Relaxed structures from a DFT study of Fe on Ru's site at the antiphase boundary on (112) in RuAl (Pm-3m)

They can include metastable forms and reference structures, such as a clean host or a free molecule. Learned potentials proposed many of the starting structures, and made any amorphous part.

A guest at one site (Al80FeRu79, net moment 2.3 μB), relaxed in r2SCAN:
160
Lattice="8.4377 0 0 0 10.334 0 0 -1.3438 24.4593" pbc="T T T"
Al 2.179 1.068 0.533
Al 6.258 1.068 0.533
Ru 2.043 3.628 0.614
Ru 6.394 3.628 0.614
Al 2.114 6.249 0.572
Al 6.323 6.249 0.572
Ru 2.114 8.84 0.574
Ru 6.323 8.84 0.574
Fe 0 1.966 1.793
Ru 4.219 1.963 1.793
Al 4.219 4.536 1.784
Al 0 4.622 1.789
Ru 0 7.131 1.793
Ru 4.219 7.13 1.792
Al 0 9.641 1.791
Al 4.219 9.724 1.795
Ru 2.044 0.296 2.972
Ru 6.393 0.296 2.972
Ru 2.115 5.418 3.012
Ru 6.322 5.418 3.012
Al 2.115 8.01 3.013
Al 6.323 8.01 3.013
Al 2.18 2.855 3.053
Al 6.257 2.855 3.053
Ru 0 3.63 4.147
Al 4.219 1.109 4.215
Al 0 6.255 4.228
Al 4.219 6.297 4.225
Ru 0 8.843 4.231
Ru 4.219 8.876 4.218
Al 0 1.073 4.311
Ru 4.219 3.715 4.259
Al 2.086 4.557 5.443
Al 6.352 4.557 5.443
Ru 2.111 7.143 5.446
Ru 6.326 7.143 5.446
Al 2.108 9.73 5.431
Al 6.329 9.73 5.431
Ru 2.115 1.973 5.453
Ru 6.323 1.973 5.453
Ru 0 0.244 6.688
Ru 4.219 0.255 6.655
Al 0 2.833 6.656
Al 4.219 2.829 6.683
Ru 0 5.418 6.657
Ru 4.219 5.422 6.653
Al 0 7.992 6.67
Al 4.219 8.004 6.662
Al 2.115 1.1 7.9
Al 6.323 1.1 7.9
Ru 2.109 3.696 7.875
Ru 6.329 3.696 7.875
Al 2.11 6.266 7.894
Al 6.328 6.266 7.894
Ru 2.109 8.862 7.871
Ru 6.328 8.862 7.871
Ru 0 1.969 9.122
Ru 4.219 1.972 9.133
Al 0 4.558 9.057
Al 4.219 4.56 9.056
Ru 0 7.132 9.121
Ru 4.219 7.138 9.122
Al 0 9.719 9.073
Al 4.219 9.727 9.056
Al 2.108 7.919 10.248
Al 6.329 7.919 10.248
Al 2.107 2.753 10.252
Al 6.33 2.753 10.252
Ru 2.11 0.171 10.459
Ru 6.327 0.171 10.459
Ru 2.11 5.338 10.457
Ru 6.328 5.338 10.457
Al 0 6.269 11.45
Al 0 1.103 11.45
Al 4.219 1.101 11.457
Al 4.219 6.27 11.451
Ru 0 3.691 11.555
Ru 4.219 3.692 11.553
Ru 0 8.855 11.556
Ru 4.219 8.856 11.553
Ru 2.11 4.062 12.837
Ru 6.328 4.062 12.837
Ru 2.11 9.229 12.838
Ru 6.328 9.229 12.838
Al 2.108 1.483 12.941
Al 6.33 1.483 12.941
Al 2.109 6.651 12.94
Al 6.329 6.651 12.94
Ru 0 2.414 13.935
Ru 4.219 2.414 13.933
Ru 0 7.581 13.936
Ru 4.219 7.582 13.934
Al 0 -0.167 14.14
Al 4.219 -0.167 14.14
Al 0 5.001 14.137
Al 4.219 5 14.14
Ru 2.109 0.613 15.267
Ru 6.329 0.613 15.267
Al 2.111 3.191 15.333
Al 6.327 3.191 15.333
Ru 2.109 5.78 15.266
Ru 6.329 5.78 15.266
Al 2.11 8.358 15.334
Al 6.328 8.358 15.334
Al 0 1.484 16.496
Al 4.219 1.486 16.49
Ru 0 4.057 16.513
Ru 4.219 4.057 16.518
Al 0 6.652 16.494
Al 4.219 6.652 16.493
Ru 0 9.222 16.517
Ru 4.219 9.223 16.519
Al 2.107 -0.253 17.72
Al 6.33 -0.253 17.72
Ru 2.111 2.325 17.733
Ru 6.327 2.325 17.733
Al 2.109 4.915 17.721
Al 6.329 4.915 17.721
Ru 2.111 7.491 17.735
Ru 6.327 7.491 17.735
Ru 0 0.609 18.948
Ru 4.219 0.61 18.938
Al 0 3.198 18.929
Al 4.219 3.192 18.946
Ru 0 5.779 18.946
Ru 4.219 5.776 18.947
Al 0 8.359 18.944
Al 4.219 8.359 18.946
Ru 2.108 -1.106 20.164
Ru 6.33 -1.106 20.164
Al 2.115 1.475 20.162
Al 6.323 1.475 20.162
Ru 2.11 4.061 20.167
Ru 6.328 4.061 20.167
Al 2.109 6.644 20.168
Al 6.329 6.644 20.168
Ru 0 2.356 21.349
Al 0 -0.239 21.395
Al 4.219 -0.235 21.368
Ru 4.219 2.346 21.383
Al 0 4.937 21.381
Al 4.219 4.925 21.389
Ru 0 7.516 21.38
Ru 4.219 7.513 21.382
Ru 2.115 0.621 22.591
Ru 6.322 0.621 22.591
Al 2.108 3.198 22.616
Al 6.33 3.198 22.616
Ru 2.111 5.784 22.598
Ru 6.326 5.784 22.598
Al 2.087 8.37 22.604
Al 6.351 8.37 22.604
Al 0 1.516 23.73
Ru 4.219 -1.128 23.783
Al 4.219 1.478 23.83
Ru 4.219 4.044 23.822
Ru 0 4.076 23.81
Al 4.219 6.627 23.817
Al 0 6.667 23.813
Ru 0 -1.044 23.891

A guest at one site (Al80FeRu79, net moment 2.9 μB), relaxed in r2SCAN:
160
Lattice="8.4377 0 0 0 10.334 0 0 -1.3438 24.4593" pbc="T T T"
Al 2.109 1.101 0.573
Al 6.328 1.101 0.573
Ru 2.11 3.684 0.577
Ru 6.328 3.684 0.577
Al 2.109 6.268 0.574
Al 6.328 6.268 0.574
Ru 2.11 8.852 0.576
Ru 6.328 8.852 0.576
Ru 0 1.961 1.794
Ru 4.219 1.962 1.793
Al 0 4.545 1.79
Al 4.219 4.546 1.79
Ru 0 7.128 1.794
Ru 4.219 7.129 1.792
Al 0 9.712 1.79
Al 4.219 9.712 1.789
Ru 2.11 0.237 3.011
Ru 6.328 0.237 3.011
Al 2.109 2.82 3.013
Al 6.329 2.82 3.013
Ru 2.109 5.403 3.011
Ru 6.329 5.403 3.011
Al 2.109 7.987 3.011
Al 6.329 7.987 3.011
Al 0 1.101 4.23
Al 4.219 1.101 4.228
Ru 0 3.682 4.229
Ru 4.219 3.682 4.226
Al 0 6.269 4.226
Al 4.219 6.268 4.223
Ru 0 8.85 4.227
Ru 4.219 8.851 4.225
Al 2.11 4.548 5.449
Al 6.328 4.548 5.449
Ru 2.109 7.133 5.445
Ru 6.328 7.133 5.445
Al 2.11 9.717 5.447
Al 6.328 9.717 5.447
Ru 2.11 1.965 5.45
Ru 6.328 1.965 5.45
Ru 4.219 5.418 6.648
Ru 0 0.246 6.661
Ru 4.219 0.25 6.659
Al 0 2.823 6.677
Al 4.219 2.829 6.676
Ru 0 5.412 6.654
Al 0 7.99 6.673
Al 4.219 7.994 6.667
Al 2.106 1.088 7.903
Al 6.331 1.088 7.903
Ru 2.105 3.682 7.883
Ru 6.333 3.682 7.883
Al 2.107 6.253 7.891
Al 6.33 6.253 7.891
Ru 2.108 8.85 7.873
Ru 6.329 8.85 7.873
Al 4.219 4.543 9.042
Ru 4.219 1.953 9.125
Al 0 4.55 9.057
Ru 0 7.113 9.13
Ru 4.219 7.12 9.114
Al 0 9.706 9.061
Al 4.219 9.708 9.056
Ru 0 1.96 9.164
Al 2.113 7.904 10.245
Al 6.325 7.904 10.245
Al 2.109 2.735 10.26
Al 6.329 2.735 10.26
Ru 2.115 0.153 10.449
Ru 6.323 0.153 10.449
Ru 2.113 5.313 10.445
Ru 6.324 5.313 10.445
Al 0 0.996 11.474
Al 4.219 1.07 11.454
Ru 4.219 3.665 11.531
Al 0 6.211 11.458
Al 4.219 6.241 11.451
Fe 0 3.617 11.62
Ru 0 8.799 11.556
Ru 4.219 8.826 11.551
Ru 2.099 4.108 12.819
Ru 6.339 4.108 12.819
Ru 2.109 9.245 12.839
Ru 6.329 9.245 12.839
Al 2.112 1.518 12.931
Al 6.326 1.518 12.931
Al 2.103 6.683 12.945
Al 6.335 6.683 12.945
Ru 0 2.422 13.912
Ru 4.219 2.43 13.927
Ru 4.219 7.59 13.943
Ru 0 7.597 13.957
Al 0 -0.163 14.147
Al 4.219 -0.157 14.138
Al 0 5.006 14.142
Al 4.219 5.005 14.136
Ru 2.111 0.631 15.26
Ru 6.326 0.631 15.26
Al 2.107 3.211 15.32
Al 6.331 3.211 15.32
Ru 2.109 5.801 15.274
Ru 6.329 5.801 15.274
Al 2.11 8.377 15.337
Al 6.328 8.377 15.337
Al 0 1.503 16.482
Al 4.219 1.5 16.489
Ru 0 4.069 16.515
Ru 4.219 4.069 16.514
Al 0 6.666 16.495
Al 4.219 6.664 16.495
Ru 0 9.24 16.523
Ru 4.219 9.238 16.517
Al 2.111 -0.237 17.718
Al 6.327 -0.237 17.718
Ru 2.108 2.339 17.727
Ru 6.329 2.339 17.727
Al 2.11 4.926 17.719
Al 6.328 4.926 17.719
Ru 2.109 7.507 17.736
Ru 6.328 7.507 17.736
Ru 0 0.623 18.941
Ru 4.219 0.621 18.943
Al 0 3.205 18.942
Al 4.219 3.203 18.941
Ru 0 5.789 18.944
Ru 4.219 5.788 18.945
Al 0 8.372 18.947
Al 4.219 8.371 18.944
Ru 2.11 -1.094 20.164
Ru 6.328 -1.094 20.164
Al 2.109 1.487 20.161
Al 6.328 1.487 20.161
Ru 2.11 4.071 20.164
Ru 6.328 4.071 20.164
Al 2.11 6.653 20.165
Al 6.328 6.653 20.165
Al 0 -0.233 21.378
Al 4.219 -0.233 21.379
Ru 0 2.35 21.379
Ru 4.219 2.35 21.379
Al 0 4.933 21.379
Al 4.219 4.934 21.38
Ru 0 7.517 21.38
Ru 4.219 7.517 21.38
Ru 2.109 0.625 22.596
Ru 6.328 0.625 22.596
Al 2.11 3.208 22.601
Al 6.328 3.208 22.601
Ru 2.109 5.792 22.598
Ru 6.329 5.792 22.598
Al 2.109 8.376 22.601
Al 6.328 8.376 22.601
Ru 0 -1.098 23.814
Ru 4.219 -1.098 23.814
Al 0 1.485 23.817
Al 4.219 1.485 23.816
Ru 0 4.069 23.815
Ru 4.219 4.068 23.815
Al 0 6.653 23.818
Al 4.219 6.652 23.816

A guest at one site (Al80FeRu79, net moment 2.6 μB), relaxed in r2SCAN:
160
Lattice="8.4377 0 0 0 10.334 0 0 -1.3438 24.4593" pbc="T T T"
Al 2.109 1.097 0.577
Al 6.328 1.099 0.572
Ru 2.109 3.683 0.575
Ru 6.328 3.682 0.578
Al 2.109 6.265 0.576
Al 6.328 6.265 0.574
Ru 2.109 8.848 0.578
Ru 6.328 8.849 0.576
Ru 4.22 1.959 1.793
Ru 8.437 1.959 1.793
Al 0.002 4.543 1.791
Al 4.217 4.543 1.791
Ru -0.001 7.125 1.794
Ru 4.22 7.125 1.794
Al 0.001 9.709 1.79
Al 4.218 9.709 1.79
Ru 2.109 0.234 3.015
Ru 6.328 0.235 3.005
Al 2.109 2.82 3.006
Al 6.328 2.818 3.014
Ru 2.109 5.402 3.014
Ru 6.328 5.401 3.012
Al 2.109 7.984 3.013
Al 6.328 7.985 3.012
Al 4.222 1.098 4.227
Al 8.434 1.098 4.227
Ru 0 3.68 4.227
Ru 4.218 3.68 4.227
Al 0 6.265 4.231
Al 4.219 6.265 4.231
Ru 0.001 8.848 4.226
Ru 4.218 8.848 4.226
Ru 2.109 1.966 5.435
Ru 6.328 1.967 5.449
Ru 2.109 7.13 5.449
Ru 6.328 7.13 5.447
Al 6.328 9.72 5.438
Al 2.109 4.548 5.453
Al 6.328 4.545 5.452
Al 2.109 9.71 5.462
Ru 0 0.248 6.657
Ru 4.219 0.248 6.657
Al 0.003 2.82 6.678
Al 4.215 2.82 6.678
Ru 4.221 5.407 6.662
Ru 8.435 5.407 6.662
Al 0.014 7.986 6.666
Al 4.205 7.986 6.666
Ru 6.328 8.827 7.847
Al 2.109 1.093 7.864
Al 6.328 1.079 7.898
Ru 2.109 3.676 7.884
Ru 6.328 3.664 7.886
Al 2.109 6.249 7.893
Al 6.328 6.237 7.899
Ru 2.109 8.863 7.932
Al 4.275 9.691 9.019
Al 8.381 9.691 9.019
Al 4.221 4.537 9.061
Al 8.436 4.537 9.061
Ru 4.222 7.119 9.124
Ru 8.435 7.119 9.124
Ru 0.03 1.925 9.155
Ru 4.189 1.925 9.155
Al 6.328 7.908 10.244
Al 6.328 2.735 10.253
Al 2.109 2.775 10.265
Al 2.109 7.844 10.26
Fe 2.109 0.077 10.43
Ru 6.328 0.163 10.45
Ru 2.109 5.327 10.458
Ru 6.328 5.324 10.462
Al 4.233 1.107 11.486
Al 8.423 1.107 11.486
Al 0.002 6.266 11.458
Al 4.217 6.266 11.458
Ru 0.016 8.895 11.497
Ru 4.203 8.895 11.497
Ru 4.22 3.681 11.558
Ru 8.436 3.681 11.558
Ru 2.109 4.077 12.847
Ru 6.328 4.072 12.843
Ru 6.328 9.241 12.816
Ru 2.109 9.319 12.781
Al 2.109 6.681 12.936
Al 6.328 6.66 12.939
Al 2.109 1.533 12.991
Al 6.328 1.497 12.963
Ru 4.223 2.428 13.95
Ru 8.434 2.428 13.95
Ru 0.001 7.606 13.909
Ru 4.218 7.606 13.909
Al 4.222 -0.157 14.14
Al 8.435 -0.157 14.14
Al 0 5.017 14.138
Al 4.219 5.017 14.138
Ru 2.109 0.627 15.278
Ru 6.328 0.623 15.274
Al 2.109 3.21 15.345
Al 6.328 3.207 15.343
Ru 2.109 5.801 15.258
Ru 6.328 5.797 15.261
Al 2.109 8.381 15.308
Al 6.328 8.372 15.324
Al 4.22 1.498 16.5
Al 8.436 1.498 16.5
Ru 0 4.073 16.518
Ru 4.219 4.073 16.518
Al 0.001 6.669 16.485
Al 4.218 6.669 16.485
Ru 0.001 9.234 16.513
Ru 4.218 9.234 16.513
Al 2.109 -0.243 17.724
Al 6.328 -0.244 17.722
Ru 2.109 2.337 17.738
Ru 6.328 2.336 17.738
Al 2.109 4.928 17.718
Al 6.328 4.927 17.719
Ru 2.109 7.506 17.725
Ru 6.328 7.502 17.73
Ru -0.001 0.617 18.946
Ru 4.22 0.617 18.946
Al 0 3.202 18.945
Al 4.219 3.202 18.945
Ru 0 5.787 18.942
Ru 4.219 5.787 18.942
Al 0 8.368 18.943
Al 4.219 8.368 18.943
Ru 2.109 -1.099 20.166
Ru 6.328 -1.099 20.165
Al 2.109 1.483 20.166
Al 6.328 1.483 20.166
Ru 2.109 4.071 20.164
Ru 6.328 4.07 20.165
Al 2.109 6.652 20.16
Al 6.328 6.651 20.163
Al 0 -0.236 21.381
Al 4.219 -0.236 21.381
Ru 0 2.348 21.38
Ru 4.219 2.348 21.38
Al 0 4.932 21.379
Al 4.219 4.932 21.379
Ru 0 7.514 21.38
Ru 4.219 7.514 21.38
Ru 2.109 0.622 22.599
Ru 6.328 0.623 22.598
Al 2.109 3.206 22.6
Al 6.328 3.206 22.602
Ru 2.109 5.79 22.597
Ru 6.328 5.79 22.598
Al 2.109 8.372 22.602
Al 6.328 8.373 22.601
Ru 0 -1.101 23.815
Ru 4.218 -1.101 23.815
Al 4.22 1.483 23.817
Al 8.437 1.483 23.817
Ru 0 4.066 23.815
Ru 4.219 4.066 23.815
Al 0 6.649 23.817
Al 4.219 6.649 23.817

A guest at one site (Al80FeRu79, net moment 2.4 μB), relaxed in r2SCAN:
160
Lattice="8.4377 0 0 0 10.334 0 0 -1.3438 24.4593" pbc="T T T"
Al 2.108 1.101 0.577
Al 6.33 1.101 0.577
Ru 2.111 3.685 0.578
Ru 6.327 3.685 0.578
Al 2.108 6.269 0.576
Al 6.33 6.269 0.576
Ru 2.11 8.851 0.579
Ru 6.327 8.851 0.579
Ru 0 1.965 1.799
Ru 4.219 1.965 1.789
Al 4.219 4.549 1.794
Al 0 4.554 1.78
Ru 0 7.135 1.796
Ru 4.219 7.132 1.798
Al 0 9.716 1.796
Al 4.219 9.716 1.795
Ru 2.108 0.242 3.014
Ru 6.329 0.242 3.014
Al 2.114 2.824 3.015
Al 6.324 2.824 3.015
Ru 2.11 5.41 3.013
Ru 6.328 5.41 3.013
Al 2.108 7.994 3.02
Al 6.33 7.994 3.02
Al 0 1.111 4.246
Al 4.219 1.112 4.221
Ru 0 3.702 4.203
Ru 4.219 3.692 4.229
Al 0 6.285 4.23
Al 4.219 6.271 4.239
Ru 0 8.866 4.237
Ru 4.219 8.858 4.233
Ru 2.112 1.974 5.451
Ru 6.326 1.974 5.451
Al 2.109 4.554 5.458
Al 6.329 4.554 5.458
Ru 2.111 7.137 5.453
Ru 6.327 7.137 5.453
Al 2.091 9.725 5.455
Al 6.347 9.725 5.455
Ru 4.219 0.238 6.634
Al 0 2.879 6.603
Al 4.219 2.828 6.677
Ru 0 5.435 6.66
Ru 4.219 5.402 6.672
Al 0 8.018 6.672
Al 4.219 7.985 6.676
Ru 0 0.324 6.752
Al 2.175 1.07 7.879
Al 6.263 1.07 7.879
Ru 2.064 3.65 7.912
Ru 6.373 3.65 7.912
Al 2.113 6.253 7.899
Al 6.324 6.253 7.899
Ru 2.108 8.853 7.881
Ru 6.33 8.853 7.881
Fe 0 1.965 9.026
Al 4.219 9.716 9.045
Ru 4.219 1.965 9.13
Al 4.219 4.548 9.058
Al 0 4.615 9.058
Ru 0 7.132 9.131
Ru 4.219 7.128 9.129
Al 0 9.661 9.071
Al 2.131 2.748 10.278
Al 6.306 2.748 10.278
Al 2.114 7.913 10.257
Al 6.324 7.913 10.257
Ru 2.088 0.191 10.428
Ru 6.349 0.191 10.428
Ru 2.107 5.33 10.46
Ru 6.331 5.33 10.46
Al 0 1.089 11.44
Al 4.219 1.1 11.456
Ru 0 3.637 11.487
Al 0 6.252 11.46
Al 4.219 6.278 11.452
Ru 4.219 8.876 11.54
Ru 4.219 3.7 11.56
Ru 0 8.852 11.551
Ru 2.099 4.065 12.837
Ru 6.339 4.065 12.837
Ru 2.109 9.236 12.827
Ru 6.328 9.236 12.827
Al 2.105 1.486 12.94
Al 6.333 1.486 12.94
Al 2.109 6.652 12.939
Al 6.329 6.652 12.939
Ru 0 2.416 13.924
Ru 4.219 2.414 13.929
Ru 0 7.577 13.931
Ru 4.219 7.585 13.923
Al 0 -0.169 14.137
Al 4.219 -0.165 14.136
Al 0 4.995 14.139
Al 4.219 5 14.136
Ru 2.11 0.615 15.264
Ru 6.328 0.615 15.264
Al 2.108 3.192 15.332
Al 6.33 3.192 15.332
Ru 2.11 5.782 15.264
Ru 6.328 5.782 15.264
Al 2.109 8.361 15.327
Al 6.328 8.361 15.327
Al 0 1.488 16.489
Al 4.219 1.487 16.492
Ru 0 4.058 16.516
Ru 4.219 4.058 16.514
Al 0 6.654 16.492
Al 4.219 6.654 16.489
Ru 0 9.225 16.514
Ru 4.219 9.225 16.514
Al 2.11 -0.25 17.718
Al 6.328 -0.25 17.718
Ru 2.109 2.327 17.733
Ru 6.328 2.327 17.733
Al 2.11 4.917 17.719
Al 6.328 4.917 17.719
Ru 2.11 7.494 17.73
Ru 6.328 7.494 17.73
Ru 0 0.611 18.943
Ru 4.219 0.611 18.944
Al 0 3.194 18.944
Al 4.219 3.194 18.943
Ru 0 5.778 18.943
Ru 4.219 5.778 18.943
Al 0 8.361 18.943
Al 4.219 8.361 18.943
Ru 2.109 -1.103 20.165
Ru 6.328 -1.103 20.165
Al 2.109 1.479 20.164
Al 6.329 1.479 20.164
Ru 2.11 4.064 20.164
Ru 6.328 4.064 20.164
Al 2.11 6.646 20.163
Al 6.328 6.646 20.163
Al 0 -0.238 21.38
Al 4.219 -0.238 21.381
Ru 0 2.345 21.382
Ru 4.219 2.345 21.38
Al 0 4.929 21.379
Al 4.219 4.928 21.38
Ru 0 7.512 21.381
Ru 4.219 7.512 21.381
Ru 2.109 0.621 22.6
Ru 6.329 0.621 22.6
Al 2.111 3.205 22.601
Al 6.327 3.205 22.601
Ru 2.11 5.789 22.599
Ru 6.328 5.789 22.599
Al 2.109 8.371 22.602
Al 6.328 8.371 22.602
Ru 0 -1.101 23.817
Ru 4.219 -1.101 23.817
Al 0 1.483 23.82
Al 4.219 1.484 23.814
Ru 0 4.068 23.813
Ru 4.219 4.068 23.818
Al 0 6.651 23.818
Al 4.219 6.65 23.819

A guest at one site (Al80FeRu79, net moment 2.3 μB), relaxed in r2SCAN:
160
Lattice="8.4377 0 0 0 10.334 0 0 -1.3438 24.4593" pbc="T T T"
Al 2.109 1.026 0.576
Al 6.328 1.111 0.579
Fe 2.109 3.685 0.577
Ru 6.328 3.684 0.576
Al 2.109 6.342 0.573
Al 6.328 6.257 0.569
Ru 2.109 8.851 0.576
Ru 6.328 8.851 0.576
Ru 0.066 2.019 1.755
Ru 4.153 2.019 1.755
Al 4.29 4.579 1.831
Al 8.367 4.579 1.831
Ru 4.224 7.141 1.794
Ru 8.432 7.141 1.794
Al 4.224 9.733 1.792
Al 8.433 9.733 1.792
Ru 2.109 5.349 2.932
Ru 2.109 0.229 3.016
Ru 6.328 0.262 3.002
Al 6.328 2.827 2.999
Ru 6.328 5.434 3.043
Al 2.109 7.972 3.013
Al 6.328 8.013 3.011
Al 2.109 2.79 3.098
Al 0.001 1.112 4.211
Al 4.218 1.112 4.211
Ru 4.224 3.687 4.233
Ru 8.432 3.687 4.233
Al 0.023 6.273 4.223
Al 4.196 6.273 4.223
Ru 4.221 8.858 4.226
Ru 8.436 8.858 4.226
Ru 6.328 1.97 5.445
Al 2.109 4.556 5.431
Ru 2.109 7.135 5.447
Ru 6.328 7.138 5.445
Al 2.109 9.714 5.446
Al 6.328 9.727 5.436
Ru 2.109 1.959 5.48
Al 6.328 4.553 5.458
Ru -0.001 0.261 6.654
Ru 4.22 0.261 6.654
Al 4.225 2.839 6.674
Al 8.431 2.839 6.674
Ru 0.001 5.428 6.658
Ru 4.218 5.428 6.658
Al 0.001 8.004 6.668
Al 4.218 8.004 6.668
Al 2.109 1.092 7.915
Al 6.328 1.101 7.897
Ru 2.109 3.696 7.871
Ru 6.328 3.696 7.881
Al 2.109 6.266 7.898
Al 6.328 6.266 7.898
Ru 2.109 8.859 7.872
Ru 6.328 8.863 7.87
Ru 4.22 1.973 9.126
Ru 8.437 1.973 9.126
Al 0.002 4.563 9.057
Al 4.217 4.563 9.057
Ru -0.001 7.141 9.124
Ru 4.22 7.141 9.124
Al 0 9.729 9.056
Al 4.219 9.729 9.056
Al 2.109 2.755 10.251
Al 6.328 2.752 10.256
Al 2.109 7.921 10.251
Al 6.328 7.921 10.251
Ru 2.109 0.171 10.459
Ru 6.328 0.172 10.456
Ru 2.109 5.34 10.458
Ru 6.328 5.339 10.457
Al 0 1.103 11.452
Al 4.219 1.103 11.452
Al 4.22 6.271 11.45
Al 8.436 6.271 11.45
Ru 0.001 3.692 11.553
Ru 4.218 3.692 11.553
Ru 0 8.859 11.554
Ru 4.219 8.859 11.554
Ru 2.109 4.06 12.838
Ru 6.328 4.061 12.837
Ru 2.109 9.227 12.838
Ru 6.328 9.227 12.836
Al 2.109 1.481 12.94
Al 6.328 1.481 12.941
Al 2.109 6.649 12.936
Al 6.328 6.648 12.94
Ru 0 2.412 13.934
Ru 4.219 2.412 13.934
Ru 0 7.579 13.933
Ru 4.219 7.579 13.933
Al 0 -0.169 14.139
Al 4.219 -0.169 14.139
Al 4.22 4.999 14.138
Al 8.437 4.999 14.138
Ru 2.109 0.611 15.267
Ru 6.328 0.611 15.267
Al 2.109 3.189 15.335
Al 6.328 3.19 15.33
Ru 2.109 5.78 15.263
Ru 6.328 5.779 15.267
Al 2.109 8.357 15.334
Al 6.328 8.356 15.333
Al 0.001 1.483 16.493
Al 4.218 1.483 16.493
Ru 4.22 4.055 16.516
Ru 8.437 4.055 16.516
Al 0 6.651 16.495
Al 4.218 6.651 16.495
Ru 4.22 9.221 16.517
Ru 8.437 9.221 16.517
Al 2.109 -0.255 17.719
Al 6.328 -0.252 17.72
Ru 2.109 2.323 17.737
Ru 6.328 2.325 17.727
Al 2.109 4.919 17.704
Al 6.328 4.913 17.72
Ru 2.109 7.493 17.735
Ru 6.328 7.491 17.737
Ru 0.002 0.607 18.944
Ru 4.217 0.607 18.944
Al 4.224 3.189 18.942
Al 8.433 3.189 18.942
Ru -0.001 5.774 18.947
Ru 4.22 5.774 18.947
Al 0.001 8.358 18.947
Al 4.218 8.358 18.947
Ru 2.109 4.077 20.133
Ru 2.109 -1.099 20.165
Ru 6.328 -1.102 20.166
Al 2.109 1.479 20.18
Al 6.328 1.482 20.152
Ru 6.328 4.066 20.166
Al 6.328 6.642 20.174
Al 2.109 6.654 20.165
Al 0.023 -0.24 21.383
Al 4.196 -0.24 21.383
Ru 4.225 2.343 21.374
Ru 8.432 2.343 21.374
Al 0.002 4.921 21.395
Al 4.217 4.921 21.395
Ru 4.221 7.507 21.38
Ru 8.436 7.507 21.38
Al 2.109 3.237 22.514
Ru 6.328 0.594 22.566
Al 6.328 3.2 22.614
Ru 2.109 5.798 22.593
Ru 6.328 5.766 22.606
Al 6.328 8.348 22.601
Al 2.109 8.388 22.598
Ru 2.109 0.678 22.675
Ru 4.224 -1.112 23.813
Ru 8.432 -1.112 23.813
Al 4.289 1.45 23.776
Al 8.367 1.45 23.776
Al 4.224 6.63 23.814
Al 8.433 6.63 23.814
Ru 0.065 4.009 23.853
Ru 4.154 4.009 23.853
